Relaxed structures: I41/a BaMoO4(001) on Fd-3m C(100)

1 cell of BaMoO4(001) on 5 of C(100), with [010] along [01-3]; the film is strained by +0.7% and +0.7% in the plane and −1.1% along its normal. The learned potential PET-MAD placed the film on the substrate, for up to three pairs of terminations. DFT then relaxed up to 6 Å on each side of the interface, with the rest of the substrate held and the rest of the film rigid, and the same atoms of each slab alone.

The strained slab of I41/a BaMoO4(001) alone (6 Ba, 6 Mo and 24 O atoms), relaxed in r2SCAN+rVV10:
36
Lattice="2.5165 5.0329 0 -5.0329 2.5165 0 0 0 30.72" pbc="T T F"
O -1.858 3.679 6.631
O 1.02 4 6.627
Ba -4.189 2.576 7.561
Mo -0.417 3.835 7.62
O -0.28 2.307 8.551
O -0.547 5.36 8.558
O -2.853 3.615 9.697
O -3.001 6.572 9.696
Ba -1.669 1.32 10.676
Mo -2.926 5.094 10.678
O 0.636 2.502 11.667
O -1.455 5.174 11.668
O -2.711 2.656 12.809
O 1.895 5.021 12.807
Mo -4.184 2.578 13.799
Ba -0.408 3.836 13.799
O -4.262 4.048 14.791
O -1.59 6.137 14.789
O -1.745 2.793 15.929
O 0.928 4.88 15.93
Mo -1.667 1.32 16.92
Ba -2.925 5.095 16.921
O -0.197 1.399 17.913
O -0.623 6.277 17.912
O -1.88 3.763 19.051
O 1.063 3.914 19.054
Ba -4.184 2.578 20.044
Mo -0.409 3.836 20.042
O -0.338 2.357 21.022
O -0.484 5.314 21.023
O -2.796 3.566 22.167
O 1.971 4.102 22.164
Mo -2.932 5.093 23.101
Ba -1.671 1.32 23.159
O 0.661 2.42 24.09
O -1.495 5.257 24.093
